Relaxed point defects in PCu3Se2S2 (Pmn21)

Each is one defect in a periodic cell, named by the atoms that it adds and removes. Nearby atoms may have rearranged, and its site needn't be the most stable one. Unless it was free, the lattice is the bulk crystal's, which may come from another functional.

Cu in place of one P atom (Cu25P7S16Se16, charge -4), relaxed in r2SCAN:
64
Lattice="7.3701 6.5094 -6.2373 7.3701 -6.5094 -6.2373 -7.3701 6.5094 -6.2373" pbc="T T T"
Se 7.368 5.371 -16.476
P 3.726 7.699 -15.596
Cu 5.51 4.275 -15.444
Cu 9.225 4.278 -15.44
Se 3.719 1.118 -13.361
Se 11.026 1.114 -13.361
Se 3.67 7.649 -13.353
Se 7.372 0.914 -13.19
S 1.877 4.273 -13.218
S 5.655 4.321 -13.183
S 9.092 4.324 -13.179
S 1.781 10.895 -13.232
Cu 3.707 5.346 -12.595
P 7.373 5.297 -12.493
Cu 5.545 2.226 -12.31
Cu 9.203 2.225 -12.311
Cu 1.886 2.259 -12.309
Cu 1.786 8.807 -12.324
Se 7.367 -1.117 -10.151
Se 0 5.302 -10.204
Se 7.372 5.326 -10.231
Se 3.621 5.606 -10.165
Se 3.687 -0.904 -10.125
Se 11.043 -0.909 -10.12
S 5.365 2.182 -10.071
S 9.374 2.178 -10.073
S -1.963 8.684 -10.07
S 1.966 8.691 -10.071
S -1.952 2.254 -10.046
S 1.948 2.254 -10.047
Cu -0.002 1.144 -9.464
P 3.642 1.194 -9.361
Cu 0.03 7.503 -9.41
P 3.687 7.68 -9.376
Cu 7.369 1.199 -9.291
Cu 5.476 -2.296 -9.19
Cu 9.247 -2.306 -9.18
Cu 5.433 4.301 -9.239
Cu 9.316 4.298 -9.244
Cu -1.773 4.316 -9.086
Cu 1.776 4.316 -9.088
Se 3.695 1.144 -7.118
S 5.49 -2.241 -6.988
Se -0.003 0.88 -7.041
Se 7.371 1.086 -6.97
S 5.588 4.389 -6.993
Se 7.373 -5.515 -6.947
S -1.746 4.312 -6.85
S 1.743 4.312 -6.849
Cu 3.674 -1.152 -6.35
Cu 7.367 -1.178 -6.352
P 7.371 5.346 -6.299
Cu -3.69 5.416 -6.265
Cu 3.687 5.413 -6.256
P 0.001 5.319 -6.152
Cu 5.491 -4.252 -6.069
Cu -1.819 2.18 -6.103
Cu 1.812 2.179 -6.103
Cu 5.583 2.298 -6.089
Se 3.754 -0.901 -3.927
S -1.956 2.144 -3.857
S 1.952 2.145 -3.859
Cu 0.001 1.081 -3.119
P 3.685 1.174 -3.14

Cu in place of one P atom (Cu25P7S16Se16, charge -2, atomic moments summing to 1.7 μB), relaxed in r2SCAN:
64
Lattice="7.3701 6.5094 -6.2373 7.3701 -6.5094 -6.2373 -7.3701 6.5094 -6.2373" pbc="T T T"
Se 7.372 5.367 -16.488
P 3.708 7.704 -15.609
Cu 5.495 4.289 -15.453
Cu 9.247 4.287 -15.45
Se 3.707 1.13 -13.363
Se 11.035 1.131 -13.364
Se 3.668 7.675 -13.348
Se 7.368 0.917 -13.192
S 1.877 4.307 -13.229
S 5.649 4.322 -13.189
S 9.09 4.321 -13.187
S 1.717 10.87 -13.195
Cu 3.716 5.377 -12.588
P 7.37 5.309 -12.496
Cu 5.54 2.228 -12.301
Cu 9.198 2.225 -12.304
Cu 1.889 2.288 -12.318
Cu 1.765 8.751 -12.341
Se 7.369 -1.152 -10.165
Se 7.371 5.342 -10.236
Se 3.631 5.593 -10.151
Se 3.69 -0.894 -10.15
Se 11.048 -0.894 -10.149
S 5.383 2.199 -10.056
S 9.357 2.199 -10.059
Se 0.005 5.295 -10.145
S -1.953 8.687 -10.068
S 1.955 8.688 -10.07
S -1.965 2.244 -10.05
S 1.965 2.243 -10.05
Cu -0.001 1.138 -9.472
P 3.662 1.195 -9.371
Cu 0.004 7.517 -9.414
P 3.677 7.68 -9.382
Cu 7.37 1.143 -9.342
Cu 5.47 -2.275 -9.194
Cu 9.267 -2.276 -9.193
Cu 5.462 4.321 -9.209
Cu 9.282 4.32 -9.21
Cu -1.809 4.31 -9.083
Cu 1.815 4.307 -9.077
Se 3.702 1.167 -7.11
Se 7.371 -5.51 -6.957
S 5.491 -2.202 -6.993
Se -0.001 0.89 -7.049
Se 7.37 0.984 -7.011
S 5.652 4.362 -6.958
S -1.728 4.299 -6.842
S 1.728 4.3 -6.838
Cu 3.652 -1.13 -6.352
Cu -3.692 5.406 -6.319
Cu 3.691 5.408 -6.318
P 7.37 5.377 -6.273
Cu 7.369 -1.242 -6.243
P 0 5.331 -6.169
Cu 5.484 -4.221 -6.081
Cu -1.804 2.165 -6.083
Cu 1.803 2.163 -6.084
Cu 5.607 2.244 -6.103
Se 3.742 -0.916 -3.915
S -1.963 2.154 -3.84
S 1.964 2.155 -3.841
Cu 0.001 1.087 -3.135
P 3.695 1.171 -3.144

Cu in place of one P atom (Cu25P7S16Se16, charge -3, atomic moments summing to 0.9 μB), loosely relaxed in r2SCAN:
64
Lattice="7.3701 6.5094 -6.2373 7.3701 -6.5094 -6.2373 -7.3701 6.5094 -6.2373" pbc="T T T"
Se 7.371 5.373 -16.507
P 3.706 7.704 -15.603
Cu 5.51 4.301 -15.444
Cu 9.23 4.3 -15.44
Se 3.725 1.125 -13.371
Se 11.015 1.123 -13.37
Se 3.657 7.649 -13.352
Se 7.369 0.906 -13.188
S 1.835 4.242 -13.223
S 5.642 4.325 -13.184
S 9.099 4.326 -13.18
S 1.756 10.896 -13.214
Cu 3.677 5.338 -12.607
P 7.37 5.308 -12.498
Cu 1.89 2.227 -12.305
Cu 5.552 2.233 -12.31
Cu 9.187 2.231 -12.312
Cu 1.793 8.797 -12.32
Se 7.369 -1.128 -10.16
Se 0.004 5.316 -10.157
Se 7.371 5.33 -10.242
Se 3.618 5.602 -10.156
Se 3.692 -0.897 -10.128
Se 11.042 -0.901 -10.124
S 5.377 2.197 -10.069
S 9.364 2.197 -10.071
S -1.95 8.701 -10.057
S 1.953 8.703 -10.058
S -1.955 2.234 -10.041
S 1.955 2.235 -10.04
Cu -0.001 1.134 -9.452
P 3.664 1.197 -9.366
Cu 0.009 7.52 -9.397
P 3.674 7.684 -9.384
Cu 7.37 1.201 -9.324
Cu 5.483 -2.291 -9.195
Cu 9.246 -2.297 -9.188
Cu 5.434 4.32 -9.23
Cu 9.308 4.319 -9.23
Cu -1.787 4.307 -9.091
Cu 1.793 4.306 -9.087
Se 3.714 1.139 -7.114
S 5.534 -2.27 -6.992
Se -0.001 0.893 -7.025
Se 7.371 1.086 -6.994
S 5.614 4.387 -6.978
Se 7.37 -5.524 -6.941
S -1.731 4.304 -6.855
S 1.731 4.305 -6.85
Cu 3.695 -1.172 -6.369
Cu 7.369 -1.154 -6.31
Cu -3.679 5.418 -6.281
Cu 3.682 5.416 -6.276
P 7.371 5.36 -6.306
P 0 5.321 -6.157
Cu 5.48 -4.283 -6.068
Cu -1.829 2.169 -6.099
Cu 1.828 2.166 -6.102
Cu 5.579 2.289 -6.082
Se 3.754 -0.906 -3.919
S -1.959 2.139 -3.851
S 1.959 2.14 -3.854
Cu 0.001 1.074 -3.123
P 3.698 1.176 -3.147

Cu in place of one P atom (Cu25P7S16Se16, charge -1, atomic moments summing to 0.8 μB), loosely relaxed in r2SCAN:
64
Lattice="7.3701 6.5094 -6.2373 7.3701 -6.5094 -6.2373 -7.3701 6.5094 -6.2373" pbc="T T T"
Se 7.371 5.371 -16.491
Cu 5.497 4.306 -15.445
Cu 9.243 4.304 -15.442
Se 3.713 1.135 -13.356
Se 11.027 1.135 -13.357
Se 3.658 7.666 -13.336
Se 7.368 0.903 -13.196
S 1.86 4.293 -13.237
S 5.643 4.32 -13.183
S 9.096 4.321 -13.18
S 1.72 10.873 -13.202
Cu 3.705 5.366 -12.599
Cu 0 5.26 -12.453
P 7.37 5.316 -12.492
Cu 5.558 2.223 -12.307
Cu 9.18 2.221 -12.31
Cu 1.883 2.27 -12.327
Cu 1.759 8.755 -12.348
Se 7.37 -1.164 -10.163
Se 7.372 5.337 -10.233
Se 3.625 5.599 -10.155
Se 3.684 -0.885 -10.144
Se 11.054 -0.885 -10.143
S 5.399 2.198 -10.057
S 9.342 2.198 -10.059
Se 0.004 5.306 -10.108
S -1.946 8.703 -10.066
S 1.948 8.704 -10.068
S -1.966 2.23 -10.048
S 1.967 2.231 -10.048
Cu 0 1.134 -9.462
P 3.678 1.201 -9.371
P 11.063 1.201 -9.371
Cu 0.004 7.535 -9.419
P 3.666 7.691 -9.378
Cu 7.37 1.135 -9.336
Cu 5.463 -2.265 -9.202
Cu 9.274 -2.267 -9.202
Cu 5.446 4.326 -9.224
Cu 9.299 4.325 -9.225
Cu -1.838 4.314 -9.093
Cu 1.846 4.315 -9.088
Se 3.712 1.158 -7.099
Se 7.37 -5.515 -6.957
S 5.51 -2.216 -7
Se -0.001 0.898 -7.03
Se 7.37 0.974 -7.008
S 5.649 4.364 -6.965
S -1.726 4.3 -6.847
S 1.725 4.301 -6.843
Cu 3.665 -1.141 -6.361
Cu -3.688 5.408 -6.319
Cu 3.688 5.409 -6.318
P 7.37 5.372 -6.276
P -0.001 5.323 -6.169
Cu 5.487 -4.239 -6.089
Cu -1.813 2.161 -6.085
Cu 1.811 2.159 -6.086
Cu 5.612 2.247 -6.109
Se 3.75 -0.91 -3.917
S -1.967 2.15 -3.84
S 1.967 2.15 -3.842
Cu 0 1.077 -3.148
P 3.705 1.183 -3.141

P in place of one S atom (Cu24P9S15Se16, charge -1), relaxed in r2SCAN:
64
Lattice="7.3701 6.5094 -6.2373 7.3701 -6.5094 -6.2373 -7.3701 6.5094 -6.2373" pbc="T T T"
Se 7.355 5.345 -16.478
Cu 5.495 4.283 -15.419
Cu 9.255 4.324 -15.436
Se 11.059 1.165 -13.359
Se 3.692 7.672 -13.354
Se 3.664 1.167 -13.346
Se 7.353 0.908 -13.247
S 1.718 4.322 -13.198
S 5.635 4.311 -13.171
S 9.079 4.307 -13.184
S 1.726 10.831 -13.168
P 7.36 5.314 -12.482
Cu 3.672 5.411 -12.535
Cu 1.825 2.229 -12.288
Cu 5.532 2.218 -12.281
Cu 9.176 2.21 -12.308
Cu 1.825 8.732 -12.297
Se 7.38 -1.162 -10.233
Se 7.36 5.338 -10.232
Se -0.008 5.374 -10.237
Se 3.717 -0.907 -10.096
Se 11.061 -0.9 -10.136
P 1.886 2.247 -10.079
S 9.324 2.19 -10.055
Se 3.654 5.612 -10.111
S -1.962 8.7 -10.065
S 1.976 8.72 -10.051
S -1.965 2.175 -10.05
S 5.42 2.174 -10.035
Cu 0.043 1.126 -9.446
Cu 7.36 1.096 -9.422
P 3.599 1.24 -9.399
P 11.05 1.192 -9.372
Cu 0.009 7.626 -9.436
P 3.703 7.71 -9.378
Cu 5.515 -2.218 -9.173
Cu 9.255 -2.224 -9.206
Cu -1.86 4.282 -9.189
Cu 1.863 4.272 -9.173
Cu 5.479 4.282 -9.197
Cu 9.238 4.291 -9.177
Se 3.699 1.138 -7.118
Se 7.373 -5.617 -7.027
Se 0.012 0.883 -7.019
Se 7.379 0.906 -7.001
S 5.655 -2.201 -6.928
S -1.728 4.325 -6.936
S 1.716 4.311 -6.93
S 5.643 4.308 -6.947
Cu 3.681 -1.113 -6.325
Cu -3.681 5.427 -6.262
Cu 3.685 5.405 -6.323
P 7.378 -1.19 -6.248
P 0.003 5.322 -6.243
P 7.364 5.32 -6.248
Cu 5.569 -4.306 -6.065
Cu -1.788 2.213 -6.081
Cu 1.841 2.2 -6.074
Cu 5.549 2.213 -6.081
Se 3.687 -0.916 -3.894
S -1.939 2.202 -3.828
S 1.97 2.179 -3.822
Cu 0.002 1.091 -3.202
P 3.698 1.176 -3.129

P in place of one Se atom (Cu24P9S16Se15, charge -1), relaxed in r2SCAN:
64
Lattice="7.3701 6.5094 -6.2373 7.3701 -6.5094 -6.2373 -7.3701 6.5094 -6.2373" pbc="T T T"
Se 7.372 5.39 -16.465
Cu 5.523 4.297 -15.41
Cu 9.218 4.294 -15.406
Se 3.703 1.158 -13.356
Se 11.038 1.159 -13.356
Se 3.688 7.685 -13.358
Se 7.369 0.885 -13.249
S 1.721 4.311 -13.178
S 5.653 4.333 -13.17
S 9.085 4.335 -13.165
S 1.717 10.836 -13.195
Cu 3.691 5.409 -12.563
P 7.368 5.485 -12.538
Cu 1.831 2.208 -12.305
Cu 5.575 2.245 -12.313
Cu 9.164 2.242 -12.314
Cu 1.81 8.736 -12.321
Se 7.371 5.358 -10.26
Se 7.37 -1.162 -10.235
Se -0.001 5.343 -10.234
Se 3.677 -0.903 -10.133
Se 11.061 -0.902 -10.132
S -1.956 2.172 -10.052
S 1.966 2.178 -10.057
S 5.407 2.202 -10.062
S 9.333 2.204 -10.063
Se 3.663 5.614 -10.133
S -1.956 8.713 -10.064
S 1.956 8.714 -10.067
Cu 7.369 1.11 -9.445
P 3.688 1.19 -9.362
P 11.051 1.191 -9.364
Cu 0 7.612 -9.436
P 3.679 7.707 -9.373
Cu 5.495 -2.225 -9.193
Cu 9.245 -2.228 -9.191
Cu -0.006 1.068 -9.229
Cu -1.865 4.273 -9.173
Cu 1.863 4.273 -9.171
Cu 5.501 4.317 -9.216
Cu 9.241 4.316 -9.213
Se 3.682 1.177 -7.119
Se 7.37 -5.595 -7.006
P -0.002 0.923 -6.998
Se 7.367 0.896 -7.016
S 5.651 4.326 -6.96
S 5.647 -2.198 -6.942
S -1.724 4.286 -6.923
S 1.722 4.285 -6.92
Cu 3.675 -1.098 -6.326
P 0 5.297 -6.253
Cu -3.683 5.402 -6.32
Cu 3.682 5.402 -6.32
P 7.369 -1.197 -6.249
P 7.369 5.328 -6.243
Cu 5.541 -4.3 -6.066
Cu -1.672 2.109 -6.102
Cu 1.671 2.105 -6.103
Cu 5.558 2.23 -6.079
Se 3.706 -0.895 -3.895
S -1.975 2.187 -3.834
S 1.974 2.187 -3.836
Cu -0.001 1.088 -3.199
P 3.69 1.198 -3.135

P in place of one Cu atom (Cu23P9S16Se16, charge +2), loosely relaxed in r2SCAN:
64
Lattice="7.3701 6.5094 -6.2373 7.3701 -6.5094 -6.2373 -7.3701 6.5094 -6.2373" pbc="T T T"
Se 7.36 5.446 -16.352
Cu 5.449 4.337 -15.397
Cu 9.301 4.352 -15.382
Se 3.709 1.156 -13.368
Se 11.041 1.167 -13.366
Se 7.368 0.879 -13.263
Se 3.63 7.655 -13.342
S 1.721 4.292 -13.172
S 5.614 4.314 -13.156
S 9.106 4.311 -13.147
S 1.706 10.852 -13.148
P 7.359 5.24 -12.493
Cu 3.64 5.409 -12.52
Cu 1.867 2.206 -12.288
Cu 5.585 2.205 -12.312
Cu 9.156 2.2 -12.313
Cu 1.786 8.743 -12.287
Se 7.365 5.391 -10.266
Se 7.367 -1.214 -10.246
Se 0.003 5.308 -10.223
Se 3.741 -0.9 -10.134
Se 10.99 -0.917 -10.135
S -2.202 2.163 -10.067
S 2.218 2.193 -10.072
S 9.186 2.193 -10.05
Se 3.669 5.616 -10.11
S 5.57 2.193 -10.049
S -1.941 8.723 -10.047
S 1.942 8.739 -10.04
P -0.081 1.206 -9.498
Cu 7.375 1.011 -9.388
P 3.879 1.182 -9.359
Cu 0.003 7.592 -9.449
P 3.675 7.717 -9.376
P 10.842 1.148 -9.341
Cu 5.501 -2.253 -9.185
Cu 9.223 -2.261 -9.178
Cu -1.87 4.239 -9.21
Cu 1.88 4.253 -9.202
Cu 5.497 4.32 -9.189
Cu 9.23 4.319 -9.177
Se 0.02 0.938 -7.112
Se 3.737 1.142 -7.112
Se 7.382 -5.536 -6.987
Se 7.367 0.869 -6.975
S -1.731 4.321 -6.962
S 1.727 4.329 -6.961
S 5.646 -2.22 -6.939
S 5.651 4.341 -6.925
Cu 3.721 -1.105 -6.292
P -0.004 5.307 -6.253
Cu -3.684 5.412 -6.314
Cu 3.681 5.42 -6.32
P 7.362 5.383 -6.312
P 7.367 -1.223 -6.235
Cu 5.535 -4.319 -6.051
Cu -1.848 2.224 -6.127
Cu 5.571 2.235 -6.058
Cu 1.903 2.263 -6.091
Se 3.696 -0.911 -3.876
S -1.969 2.182 -3.865
S 1.972 2.173 -3.846
Cu -0.005 1.138 -3.204
P 3.706 1.194 -3.137
